Relaxed structures: P42/mnm RuO2(110) on P-6m2 WC(10-10)

2 cells of RuO2(110) on 5 of WC(10-10), with [001] along [1-21-6]; the film is strained by +3.3% and +1.3% in the plane and −0.8% along its normal. The learned potential PET-MAD placed the film on the substrate, for up to three pairs of terminations. DFT then relaxed up to 6 Å on each side of the interface, with the rest of the substrate held and the rest of the film rigid, and the same atoms of each slab alone.

The interface (25 C, 32 O, 16 Ru and 25 W atoms), relaxed in r2SCAN+rVV10:
98
Lattice="-5.6658 2.9049 0 -2.8329 -5.8098 0 0 0 38.4" pbc="T T F"
W -5.668 -2.905 7.417
W -2.835 -2.905 7.417
W -5.668 0 7.417
W -2.835 0 7.417
W -0.002 0 7.417
C -4.253 -4.358 8.143
C -7.086 -1.453 8.143
C -4.253 -1.453 8.143
C -1.42 -1.453 8.143
C -4.253 1.452 8.143
W -2.834 -4.357 9.848
W -5.667 -1.452 9.848
W -2.834 -1.452 9.848
W -5.667 1.452 9.848
W -2.834 1.452 9.848
C -7.087 -2.905 10.704
C -4.254 -2.905 10.704
C -1.421 -2.905 10.704
C -4.254 0 10.704
C -1.421 0 10.704
W -5.666 -2.905 12.378
W -2.833 -2.905 12.378
W -5.666 0 12.378
W -2.833 0 12.378
W 0 0 12.378
C -4.249 -4.357 13.217
C -7.082 -1.452 13.217
C -4.249 -1.452 13.217
C -1.416 -1.452 13.217
C -4.249 1.452 13.217
W -2.833 -4.355 14.893
W -5.664 -4.349 14.886
W -5.665 -1.452 14.894
W -2.832 -1.452 14.893
W -5.668 1.454 14.891
C -7.081 -2.901 15.714
C -4.244 -2.905 15.743
C -7.075 -0.011 15.738
C -4.253 0.006 15.721
C -1.427 0.01 15.729
W -2.822 -2.962 17.411
W -5.667 -2.909 17.415
W -5.666 -0.014 17.436
W -2.819 0.018 17.378
W -5.665 2.888 17.411
C -1.448 -1.478 18.047
C -4.258 1.514 17.958
C -4.128 -1.438 18.08
C -4.292 -4.326 18.239
C -7.108 -1.573 18.18
O -3.433 -1.03 19.242
O -5.81 0.189 19.436
Ru -7.275 -2.555 20.135
Ru -4.464 -4.032 20.325
O -2.525 -3.593 20.332
O -0.771 -0.03 20.337
Ru -1.63 -1.812 20.389
O -5.303 -2.174 20.48
O -3.589 1.353 20.471
Ru -4.542 -0.368 20.686
O -2.965 -1.102 21.623
O -5.979 0.46 21.695
O -7.324 -2.503 22.235
O -4.462 -3.972 22.328
Ru -3.058 -4.677 23.493
Ru -5.892 -3.229 23.483
O -5.047 -1.444 23.543
O -3.927 0.806 23.537
O -2.221 -2.896 23.573
Ru -3.067 -1.047 23.557
O -1.095 -0.637 23.574
Ru -5.927 0.425 23.59
O -4.476 -3.95 24.736
O -7.309 -2.498 24.736
O -3.06 -1.046 25.454
O -5.893 0.407 25.454
Ru -4.475 -3.949 26.676
O -2.505 -3.564 26.663
Ru -7.308 -2.496 26.676
O -5.337 -2.112 26.663
Ru -1.642 -1.77 26.654
Ru -4.475 -0.318 26.654
O -0.781 0.023 26.662
O -3.614 1.475 26.662
O -3.06 -1.044 27.848
O -5.893 0.409 27.848
O -4.475 -3.947 28.606
O -7.308 -2.495 28.606
Ru -3.056 -1.041 29.709
Ru -5.889 0.412 29.709
Ru -3.061 -4.669 29.883
Ru -5.894 -3.216 29.883
O -2.185 -2.855 29.855
O -5.018 -1.403 29.855
O -1.095 -0.678 29.855
O -3.928 0.774 29.855
O -4.477 -3.94 30.935
O -7.31 -2.488 30.935

The strained slab of P42/mnm RuO2(110) alone (32 O and 16 Ru atoms), relaxed in r2SCAN+rVV10:
48
Lattice="-5.6658 2.9049 0 -2.8329 -5.8098 0 0 0 25.6" pbc="T T F"
O -3.14 -0.927 6.976
O -5.973 0.526 6.976
Ru -1.724 -1.652 8.02
Ru -4.557 -0.199 8.02
O -2.596 -3.464 8.076
O -5.429 -2.011 8.076
O -0.851 0.159 8.075
O -3.684 1.611 8.075
Ru -4.556 -3.831 8.211
Ru -7.389 -2.379 8.211
O -3.141 -0.927 9.306
O -5.974 0.525 9.306
O -4.558 -3.834 10.061
O -7.39 -2.381 10.061
Ru -3.141 -4.56 11.248
Ru -5.974 -3.108 11.248
O -2.281 -2.771 11.228
O -5.114 -1.318 11.228
Ru -3.141 -0.929 11.22
O -1.168 -0.54 11.228
Ru -5.974 0.523 11.221
O -4.001 0.913 11.229
O -4.558 -3.835 12.441
O -7.391 -2.383 12.441
O -3.141 -0.93 13.159
O -5.974 0.522 13.159
Ru -4.557 -3.834 14.381
O -2.586 -3.449 14.368
Ru -7.39 -2.381 14.381
O -5.419 -1.997 14.368
Ru -1.724 -1.655 14.359
Ru -4.557 -0.203 14.359
O -0.863 0.138 14.367
O -3.696 1.591 14.367
O -3.141 -0.928 15.553
O -5.974 0.524 15.553
O -4.556 -3.832 16.311
O -7.389 -2.38 16.311
Ru -3.138 -0.926 17.414
Ru -5.971 0.527 17.414
Ru -3.143 -4.553 17.588
Ru -5.976 -3.101 17.588
O -2.267 -2.74 17.56
O -5.1 -1.288 17.56
O -1.177 -0.563 17.56
O -4.01 0.89 17.56
O -4.559 -3.825 18.64
O -7.392 -2.373 18.64
